Relaxed structures from a DFT study of gaseous Ir(CO)3; name: tricarbonyliridium

They can include metastable forms and fragments. An ion may have rearranged or come apart. Learned potentials proposed many of the starting structures.

The neutral form of Ir(CO)3 (3 C, 1 Ir and 3 O atoms, doublet), relaxed in ωB97X-D3(BJ):
7
pbc="F F F"
Ir 0.493 -0.146 -0.064
C 0.269 -2.022 0.36
O 0.074 -3.112 0.619
C -1.277 0.381 0.176
O -2.361 0.704 0.324
C 1.218 1.579 -0.564
O 1.584 2.616 -0.851

The cation of Ir(CO)3 (3 C, 1 Ir and 3 O atoms, charge +1, singlet), relaxed in ωB97X-D3(BJ):
7
pbc="F F F"
Ir 0.665 -0.181 -0.046
C 0.195 -2.034 0.472
O -0.084 -3.078 0.766
C -1.099 0.298 0.076
O -2.184 0.593 0.152
C 1.129 1.675 -0.564
O 1.378 2.726 -0.856

The anion of Ir(CO)3 (3 C, 1 Ir and 3 O atoms, charge -1, singlet), relaxed in ωB97X-D3(BJ):
7
pbc="F F F"
Ir 0.002 0.001 0.004
C 0.438 -1.806 0.336
O 0.704 -2.918 0.539
C -1.787 0.581 0.16
O -2.888 0.939 0.253
C 1.351 1.225 -0.492
O 2.179 1.978 -0.799
